Relaxed structures: Na on AlGaAs2(110)

The contact is strained to fit the semiconductor's face, in one or more orientations, and the learned potential PET-MAD chose the terminations. DFT then relaxed each cell, with the semiconductor's middle held.

A periodic cell with two interfaces (Al15As38Ga18Na29), relaxed in r2SCAN:
100
Lattice="0 5.6667 0 -12.0441 0 0 3.6098 2.1229 37.2142" pbc="T T T"
Al -10.037 2.833 0
Al -6.022 2.833 0
Al -2.007 2.833 0
As -8.029 4.245 0
As -4.015 4.245 0
As 0 4.245 0
As -10.037 1.422 2.007
As -6.022 1.422 2.007
As -2.007 1.422 2.007
Ga -8.029 5.667 2.007
Ga -4.015 5.667 2.007
Ga 0 5.667 2.007
Al -10.037 2.833 4.015
Al -6.022 2.833 4.015
Al -2.007 2.833 4.015
As -8.029 4.245 4.015
As -4.015 4.245 4.015
As 0 4.245 4.015
As -10.037 1.422 6.022
As -6.022 1.422 6.022
As -2.007 1.422 6.022
Ga -8.029 5.667 6.022
Ga -4.015 5.667 6.022
Ga 0 5.667 6.022
Al -10.024 2.818 8.023
Al -6.117 2.825 8.008
Al -1.93 2.844 8.035
As -4.017 4.2 8.021
As -8.049 4.3 8.052
As 0.02 4.301 8.12
Ga -4.019 6.19 9.387
As -9.995 1.447 10.018
As -6.059 1.531 10.107
As -2.019 1.572 10.164
Ga -8.015 5.61 10.237
Ga 0.024 5.775 10.208
Na -5.7 4.235 10.98
Na -9.924 3.872 11.155
Na -2.43 4.273 11.446
Na -4.19 1.484 12.488
As 0.064 4.987 12.638
Na -0.374 2.154 12.748
Na -9.432 0.825 12.809
Na -7.245 3.31 13.397
As -4.507 4.275 13.612
Na -1.954 5.199 14.673
Na -6.152 6.136 15.047
Na -10.129 4.357 15.087
As -8.732 1.696 15.445
Na -3.613 2.749 15.837
Na 0.599 1.457 16.5
Na -6.875 3.451 16.847
Na -8.231 6.505 18.214
Na -1.454 3.689 18.289
Na -4.102 6.158 18.495
Na -9.954 3.755 19.679
Na -5.306 3.399 20.303
Na -0.526 6.378 20.387
Na -1.557 3.51 21.968
Na -7.077 6.191 22.032
Na -3.517 6.253 22.447
Na 1.8 1.448 22.592
As -0.806 6.434 23.371
Na -5.609 2.905 24.291
As -8.262 7.039 24.618
Na -0.509 3.634 24.769
Na -8.636 4.205 24.795
Na -5.95 5.901 25.742
Na -2.405 6.3 25.727
Na 1.155 6.374 25.743
Ga -8.373 2.129 27.046
Ga -4.416 2.141 27.054
As -6.427 3.605 27.142
As 1.584 3.62 27.064
As -2.44 3.684 27.084
Ga -0.457 2.574 27.783
As -8.418 6.391 29.122
Al -6.411 4.937 29.169
Al 1.664 4.938 29.165
Al -2.491 4.959 29.19
As -0.406 6.312 29.209
As -4.439 6.423 29.166
Ga -8.434 2.123 31.192
Ga -4.42 2.123 31.192
Ga -0.405 2.123 31.192
As -6.427 3.545 31.192
As -2.412 3.545 31.192
As 1.602 3.545 31.192
Al -6.427 4.956 33.2
Al -2.412 4.956 33.2
Al 1.602 4.956 33.2
As -8.434 6.368 33.2
As -4.42 6.368 33.2
As -0.405 6.368 33.2
Ga -8.434 2.123 35.207
Ga -4.42 2.123 35.207
Ga -0.405 2.123 35.207
As -6.427 3.545 35.207
As -2.412 3.545 35.207
As 1.602 3.545 35.207

A periodic cell with two interfaces (Al16As39Ga18Na30), relaxed in r2SCAN:
103
Lattice="4.0147 5.6667 0 -8.0294 5.6667 0 1.0653 0.218 38.0317" pbc="T T T"
Al -2.007 2.833 0
Al 2.007 2.833 0
As -4.015 4.245 0
As 0 4.245 0
Al -2.007 8.5 0
As -4.015 9.911 0
Ga -4.015 5.667 2.007
Ga 0 5.667 2.007
Ga 4.015 5.667 2.007
As -6.022 7.089 2.007
As -2.007 7.089 2.007
As 2.007 7.089 2.007
Al -2.007 2.833 4.015
Al 2.007 2.833 4.015
As -4.015 4.245 4.015
As 0 4.245 4.015
Al -2.007 8.5 4.015
As -4.015 9.911 4.015
Ga -4.015 5.667 6.022
Ga 0 5.667 6.022
Ga 4.015 5.667 6.022
As -6.022 7.089 6.022
As -2.007 7.089 6.022
As 2.007 7.089 6.022
Al 2.053 2.826 8.02
As -4.03 4.227 8.005
As -0.008 4.226 8.032
As -4.001 9.939 8.043
Al -2.037 2.801 8.066
Al -2.03 8.473 8.063
Ga -0.061 6.098 9.587
Ga -4.263 5.462 10.135
Ga 4.112 5.722 10.054
As -6.011 7.217 10.054
As -2.11 7.18 10.219
As 2.04 7.152 10.153
Na 1.668 4.182 11.205
Na -2.215 3.812 11.887
Al -1.38 9.59 11.998
As -3.687 10.338 12.307
Na -4.14 7.547 12.363
Na 0.823 1.706 12.767
Na -1.229 6.421 12.873
Na 1.797 6.709 13.167
As 0.18 4.211 13.8
As -0.303 8.753 13.982
Na 2.939 4.298 14.93
Na -5.287 5.447 15.398
Na -2.172 4.01 15.568
Na -2.562 7.977 15.838
Na 0.239 6.311 15.981
Na 0.591 2.405 16.165
Na -4.638 8.946 18.623
Na -3.1 5.507 18.704
Na 2.345 7.142 18.709
Na -6.497 6.002 19.047
Na -1.021 8.209 19.148
Na 0.144 4.487 19.152
Na -2.549 3.219 21.577
Na 3.044 5.368 21.808
Na 1.024 2.578 22.079
Na -3.469 7.492 22.245
Na -5.494 4.709 22.453
Na -0.435 5.72 22.6
As -2.953 4.912 23.816
As 1.745 4.508 24.305
As -3.709 10.22 24.323
Na 1.36 7.538 25.119
Na 1.198 1.661 25.373
Na -3.094 7.407 25.429
Na -0.852 4.621 25.934
Na -4.926 4.377 25.998
Na 3.01 4.39 26.9
As -0.931 1.8 27.809
Ga -2.911 5.587 27.825
As -0.997 7.462 27.777
As -4.906 7.308 27.883
Ga 1.079 0.575 28.441
Ga 1.005 6.334 28.379
Al -4.97 8.635 29.947
Al -0.891 8.675 29.934
Al -0.982 3.071 29.989
As 1.07 4.471 29.971
As -2.956 10.072 30.012
As -2.957 4.483 30.061
As -0.942 1.64 32.01
Ga -6.964 5.885 32.01
Ga -2.949 5.885 32.01
Ga 1.065 5.885 32.01
As -4.957 7.307 32.01
As -0.942 7.307 32.01
Al -0.942 3.051 34.017
As -2.949 4.463 34.017
As 1.065 4.463 34.017
Al -4.957 8.718 34.017
Al -0.942 8.718 34.017
As -2.949 10.129 34.017
As -0.942 1.64 36.024
Ga -6.964 5.885 36.024
Ga -2.949 5.885 36.024
Ga 1.065 5.885 36.024
As -4.957 7.307 36.024
As -0.942 7.307 36.024

A periodic cell with two interfaces (Al12As29Ga12Na21), relaxed in r2SCAN:
74
Lattice="4.0147 5.6667 0 -4.0147 5.6667 0 -2.1674 -0.3845 41.0279" pbc="T T T"
Al -2.007 2.833 0
Al 2.007 2.833 0
As 0 4.245 0
As 0 9.911 0
Ga -4.015 5.667 2.007
Ga 0 5.667 2.007
As -2.007 7.089 2.007
As 2.007 7.089 2.007
Al -2.007 2.833 4.015
As 0 4.245 4.015
Al -2.007 8.5 4.015
As 0 9.911 4.015
Ga -4.015 5.667 6.022
Ga 0 5.667 6.022
As -2.007 7.089 6.022
As 2.007 7.089 6.022
As -0.006 9.867 7.949
Al -1.974 2.815 8.07
As 0.017 4.268 8.075
Al -2.026 8.451 8.057
Ga -4.474 5.501 9.949
Ga 0.06 5.734 10.093
As -2.046 7.051 10.104
As 1.917 7.305 10.192
As -1.354 9.256 11.513
Na -2.43 4.171 12.149
Na 0.046 1.685 12.244
As 0.536 4.499 12.25
Na -0.626 6.987 13.196
Na 2.425 5.459 14.204
As -2.895 5.965 14.667
Na 0.47 3.107 15.122
Na -3.06 3.433 16.081
Na -0.845 6.129 16.698
Na -0.434 0.729 17.233
Na -1.78 9.102 19.02
Na -1.507 3.762 19.39
Na 0.806 6.546 19.667
Na -3.524 6.426 20.723
Na -0.022 8.574 22.527
Na -0.305 4.822 22.57
Na -1.488 0.467 23.787
Na -2.578 7.034 24.182
As 0.025 6.731 25.024
Na -2.018 3.232 25.219
Na 0.813 4.142 26.036
As -0.148 1.526 26.566
Na -4.217 4.365 26.847
Na -1.632 6.502 27.442
Na 1.405 6.665 27.735
Al -0.123 2.441 28.822
As -2.117 3.926 28.865
As -2.198 9.62 28.918
Al -0.151 8.643 29.698
As -4.165 6.74 30.915
Ga -2.227 5.245 30.961
Ga 1.903 5.28 30.999
As -0.168 6.641 31.036
Al -0.156 2.438 32.972
As -2.163 3.862 32.992
Al -0.158 8.118 33.012
As -2.167 9.532 32.999
Ga -2.167 5.282 35.006
Ga 1.847 5.282 35.006
As -4.175 6.704 35.006
As -0.16 6.704 35.006
Al -0.16 2.449 37.013
As -2.167 3.86 37.013
Al -0.16 8.116 37.013
As -2.167 9.527 37.013
Ga -2.167 5.282 39.021
Ga 1.847 5.282 39.021
As -4.175 6.704 39.021
As -0.16 6.704 39.021

A periodic cell with two interfaces (Al22As51Ga24Na36), relaxed in r2SCAN:
133
Lattice="4.0147 5.6667 0 -12.0441 5.6667 0 -2.0142 2.0345 37.3302" pbc="T T T"
Al -6.022 2.833 0
Al -2.007 2.833 0
Al 2.007 2.833 0
As -8.029 4.245 0
As -4.015 4.245 0
As 0 4.245 0
Al -6.022 8.5 0
As -8.029 9.911 0
As -2.007 1.422 2.007
Ga -8.029 5.667 2.007
Ga -4.015 5.667 2.007
Ga 0 5.667 2.007
As -10.037 7.089 2.007
As -6.022 7.089 2.007
As -2.007 7.089 2.007
Ga -8.029 11.333 2.007
Al -2.007 2.833 4.015
As -8.029 4.245 4.015
As -4.015 4.245 4.015
As 0 4.245 4.015
Al -10.037 8.5 4.015
Al -6.022 8.5 4.015
Al -2.007 8.5 4.015
As -8.029 9.911 4.015
As -2.007 1.422 6.022
Ga -8.029 5.667 6.022
Ga -4.015 5.667 6.022
Ga 0 5.667 6.022
As -10.037 7.089 6.022
As -6.022 7.089 6.022
As -2.007 7.089 6.022
Ga -8.029 11.333 6.022
As 0.001 4.162 7.988
Al -2.058 8.536 8.037
As -7.948 9.879 7.961
Al -2.025 2.732 8.062
As -3.996 4.21 8.094
Al -5.909 8.442 8.144
Al -9.961 8.487 8.053
As -8.026 4.405 8.16
Ga -4.035 6.662 8.884
Ga 0.069 6.01 9.52
Ga -7.785 11.143 10.056
As -1.874 1.323 10.159
Ga -8.195 5.91 10.198
As -1.851 7.229 10.17
As -10.178 7.339 10.182
As -6.218 7.4 10.46
Na -2.222 4.294 10.84
Na -5.574 4.395 10.982
Na -10.109 9.917 11.711
Al -6.742 9.539 11.858
As -8.346 4.507 12.304
Na -3.689 7.315 12.265
Na -0.469 1.734 12.585
Na -0.046 7.315 12.566
Na -9.445 7.021 13.019
Na -6.506 6.549 13.416
As -3.513 4.516 13.502
As -0.903 4.521 13.464
As -8.009 9.349 14.014
Na -5.114 9.511 15.016
Na 1.256 4.167 15.368
Na -2.081 6.242 15.522
Na -2.178 2.823 15.573
Na -5.322 4.252 15.812
Na -7.639 11.344 16.204
Na -8.122 7.758 16.49
Na -4.843 6.971 18.17
Na 1.592 6.234 18.485
Na -8.27 4.988 18.635
Na -1.831 4.493 18.841
Na -1.436 8.13 18.823
Na -10.998 7.852 18.968
Na -7.508 9.498 19.701
Na -5.808 5.008 21.205
Na 1.348 4.714 21.513
Na -3.071 2.938 21.75
Na -4.4 8.031 21.729
Na -8.841 6.792 22.065
Na -1.46 6.131 22.345
Na -12.185 6.766 22.737
As -4.118 5.552 23.459
As 1.159 6.582 23.809
Na -1.278 8.658 24.49
As -9.993 6.759 24.716
Na -10.164 9.562 24.73
Na -2.063 3.623 24.858
Na -6.034 9.617 24.973
Na -7.287 5.98 25.331
Al -4.061 6.072 25.824
Na -8.483 11.878 26.023
Na -0.101 6.2 26.315
Ga -9.903 7.585 27.102
As -7.951 9.081 27.104
As -4.159 3.614 27.197
Ga -2.429 7.631 27.25
As -12.015 9.136 27.185
As -4.025 9.429 27.188
Ga -5.749 7.642 27.274
Ga -2.078 2.515 27.822
As -10.056 6.296 29.246
Al -7.945 10.398 29.196
Al -0.048 4.822 29.283
Al -8.035 4.908 29.309
Al -4.066 4.892 29.34
As -6.029 6.327 29.344
As -2.03 6.293 29.316
As -10.03 11.875 29.253
Ga -2.014 2.034 31.308
As -4.021 3.457 31.308
Ga -10.044 7.701 31.308
Ga -6.029 7.701 31.308
Ga -2.014 7.701 31.308
As -12.051 9.123 31.308
As -8.036 9.123 31.308
As -4.021 9.123 31.308
Al -8.036 4.868 33.315
Al -4.021 4.868 33.315
Al -0.007 4.868 33.315
As -10.044 6.279 33.315
As -6.029 6.279 33.315
As -2.014 6.279 33.315
Al -8.036 10.535 33.315
As -10.044 11.946 33.315
Ga -2.014 2.034 35.323
As -4.021 3.457 35.323
Ga -10.044 7.701 35.323
Ga -6.029 7.701 35.323
Ga -2.014 7.701 35.323
As -12.051 9.123 35.323
As -8.036 9.123 35.323
As -4.021 9.123 35.323
